Relaxed crystal structures

La2VTe4 (Imma), relaxed in r2SCAN+rVV10:
{"group": "Imma", "cell": {"a": 8.771, "b": 10.183, "c": 10.437}, "sites": [["La", "4a", 0, 0, 0], ["La", "4c", 0.25, 0.25, 0.25], ["V", "4e", 0, 0.25, 0.7337], ["Te", "8h", 0, 0.0293, 0.3004], ["Te", "8i", 0.2274, 0.25, 0.9366]]}

La2VTe4 (Pbam), relaxed in r2SCAN+rVV10:
{"group": "Pbam", "cell": {"a": 7.834, "b": 12.695, "c": 4.544}, "sites": [["V", "2a", 0, 0, 0], ["La", "4h", 0.0982, 0.3258, 0.5], ["Te", "4h", 0.2282, 0.0552, 0.5], ["Te", "4g", 0.3805, 0.2943, 0]]}

La2VTe4 (Pnma), relaxed in r2SCAN+rVV10:
{"group": "Pnma", "cell": {"a": 12.496, "b": 4.407, "c": 15.798}, "sites": [["V", "4c", 0.0557, 0.25, 0.3991], ["La", "4c", 0.1189, 0.25, 0.893], ["La", "4c", 0.2495, 0.25, 0.6433], ["Te", "4c", 0.3565, 0.25, 0.0055], ["Te", "4c", 0.2445, 0.25, 0.2985], ["Te", "4c", 0.068, 0.25, 0.0921], ["Te", "4c", 0.0082, 0.25, 0.7042]]}

La2VTe4 (P21/m), relaxed in r2SCAN+rVV10:
{"group": "P2_1/m", "cell": {"a": 12.518, "b": 4.421, "c": 8.376, "beta": 111.21}, "sites": [["V", "2e", 0.8894, 0.25, 0.8148], ["La", "2e", 0.427, 0.25, 0.2188], ["La", "2e", 0.8122, 0.25, 0.3167], ["Te", "2e", 0.1395, 0.25, 0.9718], ["Te", "2e", 0.6556, 0.25, 0.5857], ["Te", "2e", 0.3926, 0.25, 0.8199], ["Te", "2e", 0.081, 0.25, 0.3856]]}

La2VTe4 (P21/m), relaxed in r2SCAN+rVV10:
{"group": "P2_1/m", "cell": {"a": 56, "b": 4.411, "c": 8.79, "beta": 93.29}, "sites": [["V", "2e", 0.0184, 0.75, 0.1487], ["V", "2e", 0.0216, 0.25, 0.6553], ["V", "2e", 0.0613, 0.25, 0.4617], ["V", "2e", 0.0628, 0.75, 0.963], ["V", "2e", 0.1042, 0.75, 0.7444], ["La", "2e", 0.1202, 0.75, 0.2058], ["La", "2e", 0.1703, 0.25, 0.6399], ["La", "2e", 0.1986, 0.75, 0.121], ["La", "2e", 0.2498, 0.25, 0.5322], ["La", "2e", 0.277, 0.25, 0.0408], ["La", "2e", 0.3292, 0.75, 0.6684], ["La", "2e", 0.3554, 0.25, 0.2156], ["La", "2e", 0.4076, 0.75, 0.8432], ["La", "2e", 0.4347, 0.75, 0.3528], ["La", "2e", 0.4868, 0.25, 0.7639], ["Te", "2e", 0.0295, 0.25, 0.9635], ["Te", "2e", 0.0119, 0.25, 0.3472], ["Te", "2e", 0.0654, 0.75, 0.2721], ["Te", "2e", 0.0547, 0.75, 0.656], ["Te", "2e", 0.1123, 0.25, 0.5271], ["Te", "2e", 0.0965, 0.25, 0.958], ["Te", "2e", 0.152, 0.75, 0.8699], ["Te", "2e", 0.1624, 0.25, 0.2569], ["Te", "2e", 0.206, 0.75, 0.5079], ["Te", "2e", 0.2184, 0.25, 0.8951], ["Te", "2e", 0.2731, 0.75, 0.7576], ["Te", "2e", 0.2538, 0.75, 0.2516], ["Te", "2e", 0.3078, 0.25, 0.4304], ["Te", "2e", 0.3202, 0.75, 0.0505], ["Te", "2e", 0.3641, 0.25, 0.8335], ["Te", "2e", 0.3764, 0.75, 0.4536], ["Te", "2e", 0.4309, 0.25, 0.6337], ["Te", "2e", 0.4112, 0.25, 0.1268], ["Te", "2e", 0.4657, 0.75, 0.9868], ["Te", "2e", 0.4781, 0.25, 0.3752]]}

La2VTe4 (P21/c), relaxed in r2SCAN+rVV10:
{"group": "P2_1/c", "cell": {"a": 9.096, "b": 6.56, "c": 8.372, "beta": 112.89}, "sites": [["V", "2a", 0, 0, 0], ["La", "4e", 0.285, 0.0586, 0.7343], ["Te", "4e", 0.0647, 0.1463, 0.3436], ["Te", "4e", 0.3363, 0.9201, 0.1298]]}

VTe (R-3m), relaxed in r2SCAN+rVV10:
{"group": "R-3m", "cell": {"a": 4.123, "c": 9.455}, "sites": [["V", "3a", 0, 0, 0], ["Te", "3b", 0, 0, 0.5]]}

La2VTe4 (C2/m), relaxed in r2SCAN+rVV10:
{"group": "C2/m", "cell": {"a": 27.362, "b": 4.368, "c": 24.238, "beta": 118.58}, "sites": [["La", "4i", 0.0123, 0, 0.6715], ["La", "4i", 0.1495, 0, 0.3099], ["La", "4i", 0.1596, 0, 0.1172], ["La", "4i", 0.1624, 0, 0.5081], ["La", "4i", 0.1845, 0, 0.7016], ["La", "4i", 0.3241, 0, 0.1068], ["V", "2a", 0, 0, 0], ["V", "2d", 0, 0.5, 0.5], ["V", "4i", 0.0742, 0, 0.9423], ["V", "4i", 0.4814, 0, 0.1415], ["Te", "4i", 0.0422, 0, 0.1304], ["Te", "4i", 0.0668, 0, 0.5728], ["Te", "4i", 0.0744, 0, 0.8311], ["Te", "4i", 0.1879, 0, 0.9981], ["Te", "4i", 0.2422, 0, 0.8538], ["Te", "4i", 0.2889, 0, 0.3783], ["Te", "4i", 0.3033, 0, 0.5723], ["Te", "4i", 0.3222, 0, 0.7708], ["Te", "4i", 0.3863, 0, 0.268], ["Te", "4i", 0.4277, 0, 0.9908], ["Te", "4i", 0.4384, 0, 0.5634], ["Te", "4i", 0.4521, 0, 0.7263]]}
